Relaxed structures from a DFT study of these cases:
- an O vacancy with added H near the interface of amorphous SiO2 on amorphous InGaZnO4 (model 2)
- an O vacancy near the interface of amorphous SiO2 on amorphous InGaZnO4 (model 2)

They can include metastable forms and reference structures, such as a clean host or a free molecule. Learned potentials proposed many of the starting structures, and made any amorphous part.

A periodic cell (Ga20HIn20O149Si35Zn20, net moment 1 μB), relaxed in r2SCAN:
245
Lattice="11 0 0 0 11 0 0 0 26.7144" pbc="T T T"
O 3.504 9.016 0.139
In 10.998 9.056 0.113
O 6.987 1.559 0.176
Zn 9.037 1.189 0.268
In 8.57 6.015 0.383
O 7.34 4.1 0.466
Zn 10.714 3.542 0.661
O 6.67 6.89 0.737
O 6.847 9.515 0.721
Zn 5.92 0.212 0.944
O 9.722 10.541 0.999
Ga 2.558 10.512 1.112
Zn 2.628 7.532 1.245
O 9.661 7.779 1.289
O 3.931 6.22 1.686
O 4.26 0.022 1.756
O 9.514 2.423 1.799
Zn 2.348 2.542 1.775
O 1.431 9.173 1.809
O 1.021 4.056 2.032
O 1.636 0.83 2.159
O 9.145 5.322 2.257
In 8.403 9.281 2.292
Zn 10.567 0.736 2.478
In 7.89 3.457 2.623
In 5.673 6.661 2.629
Zn 10.655 6.677 2.564
O 3.577 3.337 2.939
O 1.485 6.856 2.959
In 2.818 5.23 3.209
O 6.609 1.997 3.354
O 7.452 7.637 3.436
Ga 4.594 10.257 3.443
O 8.957 10.843 3.546
O 6.731 5.062 3.656
Ga 1.666 8.608 3.662
O 3.566 8.745 3.675
O 6.413 10.188 3.676
In 0.043 3.632 3.836
Zn 4.824 2.394 4.022
Ga 8.447 5.975 3.978
O 0.168 1.646 4.24
Zn 1.928 0.836 4.294
O 4.42 6.241 4.432
O 3.883 0.615 4.469
Ga 7.368 0.685 4.452
O 9.124 4.077 4.476
O 10.015 6.801 4.523
O 0.938 10.025 4.626
O 1.551 4.648 5.085
Zn 6.9 8.681 5.111
Zn 10.096 0.099 5.169
Ga 5.71 5.125 5.359
Ga 3.73 7.708 5.471
O 4.562 3.619 5.603
O 1.814 7.782 5.551
O 8.651 1.351 5.668
O 5.052 9.009 5.936
Ga 2.761 3.603 6.138
O 6.686 6.722 6.094
O 8.322 9.568 6.088
O 6.195 0.946 6.203
In 0.252 6.332 6.175
O 2.36 1.78 6.266
O 7.025 4.218 6.432
In 4.31 0.072 6.501
In 9.046 3.244 6.471
Ga 1.099 9.473 6.474
O 10.992 10.959 6.942
O 4.018 6.658 7.038
O 9.55 5.301 7.176
Zn 7.873 0.382 7.297
Zn 6.15 2.667 7.276
Ga 7.731 5.784 7.34
O 2.712 9.87 7.251
Ga 0.9 1.471 7.424
O 10.912 3.015 7.45
O 10.879 8.305 7.448
Zn 5.607 7.751 7.478
Ga 9.056 8.827 7.57
O 2.811 4.099 7.897
O 8.037 2.259 8.15
O 1.09 6.088 8.21
Ga 2.993 5.938 8.362
O 8.189 7.407 8.364
O 4.439 0.617 8.57
Zn 0.051 4.482 8.729
O 8.386 10.119 8.776
Zn 3.354 2.49 8.863
O 5.409 3.049 9.013
O 5.434 8.742 9.037
O 1.685 1.407 9.09
O 7.186 5.242 9.084
Ga 0.676 7.807 9.237
In 3.556 9.71 9.163
O 2.594 7.747 9.551
Ga 8.602 2.692 9.828
O 4.16 5.727 9.822
Ga 8.722 6.161 9.816
Ga 5.653 4.63 9.929
O 0.515 9.565 10.027
Zn 9.848 10.563 10.008
O 9.965 1.497 10.167
O 9.487 4.374 10.174
O 10.338 7.055 10.241
In 7.056 8.934 10.278
In 5.27 1.321 10.433
Ga 0.699 1.982 10.507
O 3.679 2.623 10.847
O 1.04 3.81 10.807
O 3.508 10.598 11.048
O 7.357 2.146 11.113
Ga 3.695 7.078 11.12
O 7.89 7.111 11.182
O 6.108 10.601 11.311
O 8.75 9.729 11.515
Ga 2.74 3.916 11.642
In 1.583 10.112 11.728
O 5.89 4.724 11.765
Zn 10.579 4.672 11.911
O 5.304 7.844 11.852
O 0.911 1.093 12.088
O 2.965 5.688 12.228
In 9.666 7.936 12.243
O 2.715 8.268 12.28
In 7.657 0.391 12.415
Zn 6.91 3.372 12.681
In 4.419 9.634 12.729
In 6.688 6.404 12.761
O 10.781 6.29 12.866
Zn 1.464 7.053 13.165
O 0.314 9.053 13.297
O 2.595 3.415 13.419
O 6.173 1.805 13.477
O 8.073 4.726 13.535
O 10.342 3.455 13.599
O 8.164 7.568 13.831
O 2.449 10.5 13.787
O 8.986 0.71 13.854
In 0.958 2.094 13.87
In 3.463 5.087 14.24
O 5.589 10.439 14.202
O 5.28 6.222 14.409
Si 1.151 9.855 14.471
Si 9.175 4.082 14.564
Si 5.606 0.959 14.747
O 0.178 0.064 14.991
O 2.179 6.506 15.094
Si 9.541 10.963 15.138
O 4.159 1.515 15.246
O 8.989 9.473 15.34
O 8.298 3.004 15.409
Si 8.175 8.092 15.356
O 4.038 8.242 15.633
O 1.629 2.453 15.725
Si 5.305 7.234 15.708
O 9.852 4.986 15.757
O 6.614 8.135 15.818
O 1.448 8.926 15.753
O 6.604 1.111 16.032
Si 3.155 2.404 16.122
O 3.865 3.978 16.127
Si 2.53 7.777 16.055
O 9.203 0.765 16.492
Si 7.99 1.823 16.459
O 8.876 7.218 16.506
O 5.089 6.213 16.955
Si 9.388 5.81 17.073
Si 4.628 4.735 17.398
O 2.544 7.551 17.646
O 3.149 1.971 17.672
O 5.885 3.863 17.834
O 8.211 5.048 17.889
O 7.965 2.391 17.968
O 10.535 6.137 18.175
O 0.734 0.778 18.428
Si 7.377 3.794 18.462
O 3.586 4.829 18.608
Si 2.003 1.778 18.785
Si 2.56 7.929 19.214
O 1.355 3.177 19.277
O 9.868 9.776 19.293
O 2.983 9.456 19.529
Si 10.85 0.059 19.593
Si 10.836 6.542 19.718
O 1.107 7.533 19.783
O 2.884 1.097 19.968
O 3.625 7.029 20.015
O 7.337 3.771 20.072
Si 3.759 5.435 20.105
O 9.909 1.128 20.395
O 9.667 7.42 20.445
O 0.102 5.154 20.538
O 5.229 5.188 20.648
Si 9.282 8.985 20.627
Si 2.554 10.636 20.565
Si 1.231 3.989 20.671
O 0.955 10.536 20.674
O 2.637 4.727 21.017
O 7.688 9.052 20.991
Si 6.477 4.417 21.27
Si 9.4 0.574 21.84
O 0.961 2.889 21.825
O 9.813 9.957 21.878
O 7.78 0.528 21.973
O 7.387 5.523 22.002
O 3.193 10.579 22.023
O 5.903 3.293 22.268
O 5.632 9.907 22.32
Si 7.226 10.005 22.251
O 10.047 1.495 22.991
Si 4.414 10.666 23.054
Si 0.448 2.285 23.224
Si 8.21 5.915 23.313
O 8.864 7.392 23.28
O 4.946 1.142 23.446
O 9.468 4.92 23.469
Si 5.343 2.688 23.642
O 7.784 9.652 23.75
O 1.409 1.277 24.063
O 3.978 3.41 24.191
O 0.39 3.51 24.264
O 0.807 6.038 24.296
Si 8.849 8.6 24.375
O 3.918 9.952 24.404
Si 10.671 4.906 24.536
H 7.325 5.761 24.486
O 3.103 7.403 24.736
O 6.506 2.963 24.756
O 10.238 9.129 24.904
Si 1.976 6.411 25.366
O 5.519 8.209 25.406
Si 3.952 8.653 25.356
Si 1.247 1.308 25.696
Si 3.48 3.587 25.726
O 8.086 7.9 25.685
O 2.712 5.005 25.856
O 10.091 4.945 26.07
O 10.829 1.869 26.244
O 2.435 2.397 26.263
O 1.557 10.829 26.263
Si 6.416 3.034 26.389
Si 6.686 8.201 26.494
O 1.252 7.169 26.593
O 4.806 3.322 26.665

A periodic cell (Ga20HIn20O149Si35Zn20, charge -1), relaxed in r2SCAN:
245
Lattice="11 0 0 0 11 0 0 0 26.7144" pbc="T T T"
O 3.501 9.012 0.127
In 10.995 9.051 0.107
O 6.982 1.552 0.153
Zn 9.032 1.179 0.256
O 7.339 4.097 0.447
In 8.569 6.007 0.385
Zn 10.713 3.532 0.663
O 6.668 6.89 0.722
O 6.843 9.52 0.722
Zn 5.934 0.226 0.985
O 9.721 10.534 0.987
Ga 2.555 10.511 1.106
Zn 2.623 7.529 1.248
O 9.664 7.767 1.274
O 3.927 6.219 1.678
O 4.254 0.016 1.754
O 9.501 2.412 1.777
Zn 2.341 2.539 1.792
O 1.43 9.17 1.799
O 1.018 4.048 2.027
O 1.625 0.827 2.145
O 9.14 5.313 2.257
In 8.409 9.271 2.293
Zn 10.556 0.742 2.474
In 7.889 3.451 2.626
In 5.667 6.669 2.626
Zn 10.647 6.671 2.571
O 3.598 3.342 2.914
O 1.481 6.855 2.954
In 2.821 5.228 3.208
O 6.601 1.975 3.325
O 7.451 7.634 3.434
Ga 4.585 10.249 3.443
O 8.954 10.845 3.539
O 6.72 5.057 3.651
Ga 1.657 8.606 3.66
O 3.557 8.739 3.67
O 6.405 10.182 3.674
In 0.049 3.647 3.853
Zn 4.823 2.388 4.013
Ga 8.439 5.971 3.982
O 0.165 1.65 4.233
Zn 1.919 0.832 4.291
Ga 7.362 0.679 4.445
O 4.414 6.238 4.436
O 3.872 0.614 4.46
O 9.111 4.074 4.475
O 10.007 6.802 4.524
O 0.929 10.026 4.623
O 1.57 4.648 5.089
Zn 6.892 8.675 5.109
Zn 10.094 0.104 5.165
Ga 5.709 5.121 5.356
Ga 3.723 7.705 5.472
O 1.81 7.788 5.55
O 4.571 3.604 5.604
O 8.642 1.349 5.662
O 5.042 9.01 5.937
Ga 2.769 3.595 6.14
O 6.681 6.724 6.102
O 8.312 9.567 6.089
O 6.185 0.946 6.199
In 0.256 6.326 6.17
O 2.361 1.771 6.274
O 7.02 4.22 6.441
In 4.296 0.079 6.497
In 9.039 3.242 6.469
Ga 1.093 9.471 6.474
O 10.984 10.958 6.944
O 4.009 6.662 7.048
O 9.545 5.299 7.199
Zn 7.86 0.379 7.289
Zn 6.136 2.667 7.273
Ga 7.723 5.785 7.35
O 2.701 9.874 7.257
Ga 0.898 1.467 7.428
O 10.903 3.007 7.453
Zn 5.598 7.756 7.48
O 10.878 8.304 7.456
Ga 9.056 8.826 7.566
O 2.817 4.089 7.901
O 8.032 2.256 8.151
O 1.092 6.088 8.223
Ga 2.991 5.925 8.367
O 8.187 7.413 8.378
O 4.434 0.618 8.572
Zn 0.021 4.495 8.706
O 8.389 10.124 8.775
Zn 3.353 2.482 8.869
O 5.412 3.045 9.023
O 5.431 8.74 9.047
O 1.677 1.404 9.1
O 7.181 5.247 9.099
Ga 0.679 7.804 9.241
In 3.552 9.71 9.164
O 2.597 7.749 9.569
Ga 8.6 2.698 9.823
O 4.151 5.717 9.836
Ga 8.724 6.164 9.822
Ga 5.649 4.626 9.938
O 0.525 9.565 10.033
Zn 9.864 10.565 9.988
O 9.955 1.499 10.185
O 9.486 4.377 10.183
O 10.342 7.055 10.256
In 7.073 8.941 10.262
In 5.268 1.312 10.436
Ga 0.692 1.989 10.513
O 1.04 3.808 10.837
O 3.679 2.62 10.856
O 7.36 2.156 11.119
Ga 3.69 7.084 11.122
O 3.518 10.605 11.055
O 7.895 7.118 11.192
O 6.124 10.596 11.327
O 8.772 9.736 11.511
Ga 2.746 3.919 11.646
In 1.591 10.117 11.734
O 5.88 4.724 11.782
Zn 10.582 4.682 11.912
O 5.299 7.835 11.864
O 0.903 1.092 12.095
O 2.954 5.697 12.235
In 9.673 7.941 12.244
O 2.719 8.279 12.298
In 7.697 0.406 12.389
Zn 6.903 3.371 12.686
In 4.441 9.639 12.72
In 6.689 6.408 12.762
O 10.777 6.292 12.887
Zn 1.462 7.059 13.164
O 0.316 9.057 13.316
O 2.614 3.419 13.43
O 6.194 1.791 13.487
O 10.343 3.449 13.61
O 8.068 4.722 13.554
O 8.165 7.574 13.843
O 2.445 10.521 13.8
O 8.976 0.704 13.882
In 0.973 2.1 13.869
In 3.476 5.102 14.233
O 5.567 10.429 14.234
O 5.292 6.233 14.428
Si 1.155 9.864 14.482
Si 9.176 4.076 14.571
Si 5.613 0.952 14.752
O 0.179 0.066 15.015
O 2.186 6.51 15.105
O 4.171 1.531 15.248
Si 9.544 10.96 15.157
O 8.304 3.004 15.432
Si 8.179 8.093 15.367
O 9.002 9.468 15.371
O 1.634 2.46 15.731
Si 5.314 7.243 15.724
O 4.045 8.246 15.66
O 9.86 4.98 15.764
O 6.622 8.144 15.842
O 1.459 8.936 15.767
O 6.603 1.107 16.047
Si 3.164 2.417 16.118
O 3.873 3.99 16.133
Si 2.533 7.779 16.062
O 9.202 0.76 16.514
Si 7.989 1.817 16.47
O 8.874 7.21 16.517
O 5.104 6.221 16.974
Si 9.396 5.805 17.076
Si 4.634 4.742 17.402
O 3.159 1.979 17.669
O 2.538 7.544 17.654
O 5.888 3.869 17.847
O 8.225 5.04 17.902
O 7.96 2.385 17.982
O 10.546 6.136 18.176
O 0.741 0.78 18.417
Si 7.381 3.793 18.47
O 3.588 4.834 18.611
Si 2.008 1.783 18.773
Si 2.56 7.928 19.218
O 1.358 3.181 19.267
O 9.873 9.774 19.279
O 2.985 9.456 19.525
Si 10.852 0.06 19.578
Si 10.84 6.541 19.719
O 1.108 7.534 19.795
O 2.885 1.1 19.96
O 3.624 7.031 20.024
O 7.344 3.778 20.081
Si 3.76 5.436 20.108
O 9.908 1.129 20.373
O 9.666 7.42 20.438
O 0.104 5.152 20.537
O 5.23 5.191 20.649
Si 9.283 8.987 20.614
Si 2.555 10.639 20.557
Si 1.233 3.985 20.666
O 0.956 10.539 20.662
O 2.638 4.724 21.017
O 7.689 9.055 20.973
Si 6.476 4.418 21.275
Si 9.396 0.579 21.82
O 0.962 2.876 21.809
O 7.775 0.532 21.942
O 9.813 9.963 21.86
O 7.376 5.524 22.016
O 3.194 10.579 22.013
Si 7.225 10.009 22.234
O 5.896 3.285 22.256
O 5.632 9.905 22.302
O 10.039 1.501 22.97
Si 4.415 10.661 23.046
Si 0.446 2.281 23.213
Si 8.21 5.921 23.32
O 8.85 7.403 23.271
O 4.949 1.136 23.433
O 9.475 4.933 23.458
Si 5.34 2.684 23.635
O 7.79 9.67 23.73
O 1.401 1.267 24.046
O 3.974 3.404 24.175
O 0.391 3.513 24.239
O 0.815 6.036 24.282
Si 8.847 8.613 24.369
O 3.915 9.943 24.389
Si 10.675 4.908 24.53
H 7.336 5.761 24.498
O 6.507 2.963 24.74
O 3.111 7.398 24.721
O 10.243 9.133 24.885
Si 1.982 6.409 25.357
O 5.524 8.216 25.395
Si 3.955 8.649 25.351
Si 1.245 1.302 25.684
Si 3.477 3.579 25.715
O 8.083 7.925 25.675
O 2.715 5.001 25.839
O 10.097 4.939 26.059
O 10.825 1.865 26.219
O 2.433 2.39 26.238
O 1.561 10.825 26.248
Si 6.417 3.03 26.377
Si 6.686 8.21 26.494
O 4.806 3.316 26.645
O 1.257 7.168 26.577

A periodic cell (Ga20HIn20O149Si35Zn20, net moment 1 μB), relaxed in r2SCAN:
245
Lattice="11 0 0 0 11 0 0 0 26.7144" pbc="T T T"
O 6.929 1.412 0.102
In 8.387 5.712 0.121
O 3.501 9.041 0.13
In 10.96 9.01 0.063
Zn 8.972 1.119 0.228
O 7.124 3.908 0.646
Zn 10.732 3.428 0.658
O 6.698 6.932 0.785
O 6.818 9.498 0.853
Zn 5.85 0.139 0.955
O 9.72 10.521 0.997
Ga 2.514 10.498 1.095
Zn 2.649 7.548 1.239
O 9.703 7.791 1.295
O 3.934 6.22 1.693
O 4.199 0.022 1.793
O 9.492 2.36 1.784
Zn 2.354 2.518 1.751
O 1.425 9.151 1.814
O 1.012 4.032 2.057
O 9.054 5.304 2.111
O 1.598 0.824 2.151
Zn 10.682 6.537 2.348
In 8.46 9.209 2.27
Zn 10.532 0.704 2.451
In 7.875 3.408 2.626
In 5.7 6.636 2.6
O 1.46 6.811 2.946
O 3.528 3.308 2.983
In 2.816 5.223 3.189
O 6.581 1.972 3.387
O 7.452 7.627 3.474
Ga 4.541 10.243 3.464
Ga 1.607 8.567 3.639
O 8.917 10.792 3.552
O 6.737 5.055 3.668
O 3.513 8.734 3.71
In 0.056 3.596 3.841
Ga 8.471 5.974 3.847
O 6.342 10.163 3.754
Zn 4.804 2.378 4.042
Zn 1.896 0.803 4.258
O 0.145 1.615 4.253
Ga 7.342 0.637 4.442
O 9.131 4.046 4.419
O 4.417 6.237 4.423
O 10.05 6.715 4.436
O 3.835 0.607 4.491
O 0.897 9.994 4.62
O 1.532 4.631 5.1
Zn 6.861 8.663 5.122
Zn 10.068 0.081 5.158
Ga 5.713 5.131 5.345
Ga 3.699 7.699 5.457
O 4.557 3.627 5.619
O 1.774 7.765 5.55
O 8.611 1.326 5.66
O 5.006 9 5.97
Ga 2.754 3.604 6.148
In 0.23 6.325 6.129
O 6.628 6.719 6.143
O 8.279 9.557 6.111
O 6.153 0.947 6.239
O 2.351 1.786 6.295
In 9.011 3.229 6.425
O 7.027 4.213 6.423
In 4.276 0.066 6.513
Ga 1.072 9.467 6.465
O 10.968 10.957 6.937
O 3.958 6.66 7.035
O 9.538 5.295 7.135
Zn 7.836 0.374 7.296
Zn 6.125 2.675 7.266
Ga 7.72 5.782 7.335
O 2.669 9.876 7.269
Ga 0.875 1.469 7.423
O 10.872 3.005 7.419
O 10.851 8.309 7.448
Zn 5.545 7.739 7.497
Ga 9.032 8.828 7.583
O 2.785 4.102 7.91
O 8.024 2.257 8.141
O 1.053 6.09 8.189
Ga 2.955 5.94 8.368
O 8.193 7.39 8.366
O 4.404 0.617 8.587
Zn 10.98 4.499 8.661
O 8.358 10.116 8.793
Zn 3.321 2.49 8.871
O 5.388 3.06 9.006
O 1.646 1.423 9.1
O 7.181 5.233 9.083
O 5.403 8.731 9.06
Ga 0.649 7.81 9.229
In 3.526 9.71 9.174
O 2.561 7.744 9.553
Ga 8.589 2.697 9.814
O 4.151 5.747 9.817
Ga 8.706 6.168 9.822
Ga 5.638 4.64 9.925
O 0.487 9.568 10.038
Zn 9.823 10.573 10.016
O 9.947 1.505 10.184
O 9.488 4.379 10.155
O 10.323 7.059 10.247
In 7.025 8.948 10.299
In 5.267 1.339 10.422
Ga 0.679 1.998 10.53
O 1.04 3.813 10.849
O 3.677 2.632 10.852
O 7.344 2.159 11.103
Ga 3.69 7.089 11.126
O 3.486 10.594 11.059
O 7.878 7.126 11.184
O 6.091 10.626 11.31
O 8.725 9.741 11.526
Ga 2.742 3.919 11.662
In 1.561 10.124 11.735
O 5.895 4.745 11.759
Zn 10.582 4.684 11.915
O 5.297 7.869 11.864
O 0.906 1.109 12.111
O 2.975 5.695 12.237
In 9.662 7.954 12.246
O 2.701 8.275 12.282
In 7.635 0.404 12.434
Zn 6.926 3.397 12.668
In 6.691 6.421 12.77
In 4.394 9.651 12.756
O 10.777 6.307 12.864
Zn 1.464 7.053 13.172
O 0.3 9.081 13.299
O 2.618 3.427 13.438
O 6.201 1.843 13.487
O 8.085 4.738 13.536
O 10.347 3.462 13.613
O 8.174 7.589 13.836
O 2.445 10.507 13.797
O 8.97 0.711 13.871
In 0.974 2.114 13.9
O 5.606 10.483 14.187
In 3.482 5.104 14.254
O 5.296 6.244 14.409
Si 1.139 9.873 14.479
Si 9.182 4.1 14.577
Si 5.626 0.998 14.753
O 0.177 0.092 15.004
O 2.184 6.519 15.091
O 4.173 1.557 15.225
Si 9.535 10.984 15.161
Si 8.176 8.114 15.365
O 9.017 9.481 15.371
O 8.311 3.041 15.452
O 4.034 8.273 15.577
O 1.668 2.505 15.745
O 9.869 5.024 15.746
Si 5.311 7.279 15.693
O 6.606 8.2 15.788
O 1.435 8.931 15.752
Si 2.538 7.797 16.042
O 6.606 1.153 16.051
Si 3.2 2.454 16.128
O 3.925 4.023 16.144
O 9.196 0.792 16.512
Si 7.989 1.862 16.503
O 8.816 7.208 16.524
O 5.109 6.277 16.951
Si 9.43 5.835 17.08
Si 4.685 4.793 17.42
O 2.605 7.579 17.628
O 3.23 2.018 17.672
O 5.967 3.964 17.858
O 7.961 2.412 18.022
O 8.342 5.041 17.983
O 10.631 6.22 18.101
O 0.798 0.865 18.377
Si 7.431 3.836 18.545
O 3.663 4.873 18.644
Si 2.071 1.84 18.775
Si 2.635 7.977 19.195
O 9.903 9.876 19.181
O 1.437 3.247 19.254
Si 10.894 0.14 19.524
O 3.046 9.51 19.479
Si 10.909 6.608 19.655
O 1.183 7.585 19.765
O 2.933 1.147 19.961
O 3.701 7.088 20.004
Si 3.821 5.493 20.142
O 7.36 3.844 20.159
O 9.952 1.21 20.321
O 9.727 7.522 20.319
O 0.158 5.213 20.472
Si 9.318 9.081 20.511
Si 2.595 10.674 20.526
O 0.993 10.581 20.593
Si 1.284 4.045 20.654
O 5.272 5.25 20.733
O 7.725 9.106 20.88
O 2.672 4.799 21.031
Si 6.463 4.409 21.393
Si 9.412 0.645 21.755
O 0.996 2.925 21.786
O 9.848 10.036 21.765
O 7.791 0.573 21.867
O 3.213 10.582 21.988
Si 7.259 10.04 22.163
O 5.801 3.214 22.25
O 5.664 9.923 22.257
O 7.289 5.394 22.357
Si 8.815 5.944 22.567
O 10.046 1.565 22.912
Si 4.432 10.624 23.028
Si 0.48 2.287 23.176
O 8.893 7.389 23.285
O 4.939 1.083 23.499
O 9.54 4.891 23.568
O 7.859 9.687 23.63
Si 5.287 2.645 23.658
O 1.366 1.2 24.012
O 3.896 3.339 24.187
O 0.513 3.479 24.248
O 0.88 6.015 24.293
Si 8.867 8.623 24.34
O 3.905 9.864 24.338
Si 10.773 4.859 24.589
O 6.423 2.952 24.791
O 3.179 7.329 24.794
O 10.291 9.138 24.828
H 7.769 5.597 25.243
Si 2.015 6.37 25.397
Si 3.982 8.627 25.365
O 5.553 8.256 25.461
Si 1.16 1.237 25.642
Si 3.395 3.499 25.719
O 8.109 8.146 25.71
O 2.708 4.948 25.911
O 10.333 4.855 26.149
O 10.73 1.784 26.168
O 2.312 2.345 26.255
O 1.505 10.781 26.25
Si 6.3 2.894 26.42
Si 6.732 8.234 26.539
O 1.281 7.152 26.604
O 4.681 3.127 26.68

A periodic cell (Ga20HIn20O149Si35Zn20, charge +1), relaxed in r2SCAN:
245
Lattice="11 0 0 0 11 0 0 0 26.7144" pbc="T T T"
O 3.402 9.033 0.075
In 10.932 9.065 0.057
O 6.959 1.563 0.196
Zn 9.017 1.241 0.292
In 8.574 5.973 0.345
O 7.366 4.082 0.477
O 6.695 6.865 0.703
O 6.793 9.48 0.68
Zn 5.866 0.177 0.846
Zn 10.781 3.503 0.864
O 9.686 10.56 0.971
Ga 2.501 10.531 1.053
Zn 2.584 7.55 1.205
O 9.612 7.788 1.251
O 4.221 0.021 1.705
O 3.908 6.265 1.675
Zn 2.429 2.525 1.841
O 1.372 9.201 1.775
O 9.502 2.396 1.886
O 1.619 0.844 2.156
O 1.079 4.044 2.204
In 8.358 9.292 2.243
O 9.109 5.351 2.28
Zn 10.555 0.713 2.498
Zn 10.627 6.689 2.526
In 5.676 6.64 2.59
In 7.896 3.482 2.654
O 3.659 3.397 2.934
O 1.456 6.878 2.934
In 2.799 5.255 3.2
O 6.616 2.035 3.392
O 7.422 7.658 3.417
Ga 4.569 10.287 3.401
O 8.945 10.814 3.541
Ga 1.643 8.626 3.627
O 6.388 10.212 3.647
O 6.729 5.083 3.671
O 3.537 8.781 3.664
In 0.055 3.612 3.958
Ga 8.437 6.009 3.979
Zn 4.838 2.421 4.061
Zn 1.92 0.824 4.302
O 0.162 1.619 4.275
Ga 7.365 0.691 4.44
O 4.417 6.266 4.406
O 3.875 0.637 4.453
O 9.13 4.095 4.503
O 10.008 6.822 4.516
O 0.92 10.023 4.615
O 1.552 4.678 5.125
Zn 6.885 8.706 5.088
Zn 10.066 0.073 5.182
Ga 5.694 5.158 5.366
Ga 3.717 7.728 5.449
O 1.802 7.787 5.537
O 4.552 3.652 5.629
O 8.642 1.355 5.664
O 5.046 9.021 5.918
O 6.689 6.74 6.082
O 8.315 9.574 6.077
O 6.183 0.961 6.197
Ga 2.759 3.631 6.173
In 0.23 6.364 6.183
O 2.361 1.805 6.265
O 7.013 4.236 6.43
In 4.307 0.081 6.49
In 9.022 3.252 6.489
Ga 1.097 9.477 6.463
O 10.997 10.963 6.937
O 4.019 6.659 7.008
O 9.544 5.319 7.156
O 2.713 9.874 7.235
Zn 7.859 0.392 7.298
Zn 6.138 2.684 7.273
Ga 7.73 5.8 7.334
Ga 0.894 1.481 7.417
O 10.915 3.034 7.421
O 10.866 8.316 7.432
Zn 5.599 7.765 7.461
Ga 9.04 8.837 7.569
O 2.796 4.123 7.929
O 8.028 2.265 8.151
O 1.084 6.102 8.192
Ga 2.996 5.977 8.361
O 8.181 7.413 8.359
O 4.439 0.625 8.558
Zn 0.096 4.471 8.743
O 8.376 10.13 8.767
Zn 3.35 2.503 8.875
O 5.401 3.062 9.009
O 5.432 8.75 9.02
O 1.685 1.421 9.079
O 7.201 5.235 9.072
Ga 0.672 7.817 9.229
In 3.556 9.72 9.155
O 2.592 7.749 9.522
Ga 8.609 2.691 9.83
O 4.189 5.762 9.802
Ga 8.729 6.157 9.811
Ga 5.664 4.642 9.924
O 0.511 9.574 10.012
Zn 9.832 10.563 10.013
O 9.978 1.498 10.143
O 9.502 4.37 10.159
O 10.334 7.064 10.223
In 7.036 8.919 10.292
In 5.277 1.332 10.426
Ga 0.707 1.98 10.51
O 1.054 3.815 10.786
O 3.684 2.623 10.852
O 3.501 10.598 11.035
O 7.36 2.138 11.103
Ga 3.716 7.08 11.121
O 7.892 7.099 11.177
O 6.097 10.607 11.291
O 8.734 9.719 11.505
Ga 2.747 3.917 11.65
In 1.578 10.114 11.719
O 5.911 4.728 11.754
O 5.322 7.861 11.845
Zn 10.588 4.658 11.914
O 0.922 1.098 12.089
O 2.994 5.687 12.223
In 9.666 7.933 12.242
O 2.72 8.267 12.253
In 7.626 0.375 12.432
Zn 6.933 3.377 12.673
In 4.404 9.64 12.735
O 10.796 6.291 12.838
In 6.697 6.399 12.77
Zn 1.475 7.055 13.161
O 0.33 9.051 13.281
O 2.591 3.428 13.422
O 6.19 1.821 13.469
O 8.092 4.709 13.541
O 10.358 3.435 13.576
O 8.177 7.554 13.825
O 2.464 10.493 13.775
O 8.972 0.646 13.857
In 0.978 2.084 13.889
O 5.592 10.47 14.175
In 3.464 5.091 14.258
O 5.288 6.226 14.411
Si 1.163 9.853 14.462
Si 9.202 4.061 14.561
Si 5.619 0.983 14.745
O 0.192 0.069 14.966
O 2.179 6.523 15.078
Si 9.556 10.918 15.138
O 4.187 1.574 15.244
O 8.363 2.97 15.42
Si 8.185 8.064 15.359
O 9.069 9.405 15.353
O 4.036 8.267 15.581
O 1.654 2.466 15.737
O 9.899 4.979 15.729
Si 5.307 7.267 15.692
O 6.614 8.174 15.778
O 1.449 8.933 15.75
O 6.627 1.1 16.02
Si 2.54 7.789 16.044
Si 3.179 2.439 16.144
O 3.845 4.034 16.172
O 9.214 0.708 16.493
Si 8.021 1.788 16.462
O 8.801 7.139 16.515
O 5.067 6.28 16.96
Si 9.466 5.788 17.067
Si 4.734 4.761 17.386
O 6.077 3.926 17.543
O 2.589 7.559 17.631
O 3.197 1.996 17.686
O 8.003 2.336 17.979
O 8.42 4.972 17.999
O 10.668 6.205 18.076
O 0.774 0.831 18.38
Si 7.438 3.768 18.412
Si 2.041 1.812 18.792
O 3.921 4.736 18.761
Si 2.624 7.944 19.202
O 9.863 9.803 19.176
O 1.428 3.221 19.299
Si 10.868 0.067 19.498
O 3.058 9.467 19.526
Si 10.898 6.594 19.64
O 1.162 7.586 19.772
O 2.893 1.109 19.978
O 7.151 3.738 19.991
O 3.697 7.036 19.98
Si 3.911 5.467 20.213
O 9.933 1.135 20.307
O 9.665 7.435 20.299
O 0.163 5.224 20.481
Si 9.257 8.988 20.491
Si 2.556 10.636 20.541
O 0.957 10.504 20.575
Si 1.287 4.067 20.672
O 7.657 9.06 20.861
O 2.709 4.771 21.038
O 5.328 5.368 20.962
Si 6.533 4.365 21.329
Si 9.397 0.536 21.72
O 7.773 0.532 21.825
O 9.792 9.923 21.759
O 0.916 3.039 21.863
O 3.134 10.598 22.031
O 7.743 5.154 22.072
Si 7.197 10.024 22.119
O 5.6 9.95 22.205
O 5.877 3.229 22.268
O 10.069 1.364 22.907
Si 4.397 10.66 23.013
O 8.793 7.456 23.106
Si 0.255 2.419 23.186
Si 7.926 6.106 23.359
O 4.92 1.118 23.49
O 7.744 9.697 23.637
Si 5.321 2.667 23.658
H 6.591 6.35 23.915
O 10.579 3.604 24.027
O 1.342 1.668 24.128
O 3.969 3.407 24.223
O 0.644 5.946 24.349
Si 8.8 8.632 24.259
O 3.931 9.899 24.347
O 8.838 5.408 24.532
O 2.974 7.399 24.68
O 6.489 2.963 24.769
Si 10.402 4.983 24.784
O 10.19 9.119 24.839
Si 1.867 6.399 25.343
Si 3.871 8.617 25.308
O 5.414 8.116 25.434
O 8.015 7.927 25.568
Si 1.216 1.441 25.733
Si 3.48 3.631 25.751
O 2.667 5.03 25.838
O 1.525 10.928 26.202
O 10.803 1.972 26.303
O 2.432 2.468 26.355
Si 6.408 3.045 26.398
O 10.321 4.948 26.408
Si 6.651 8.167 26.439
O 1.188 7.197 26.573
O 4.811 3.386 26.689
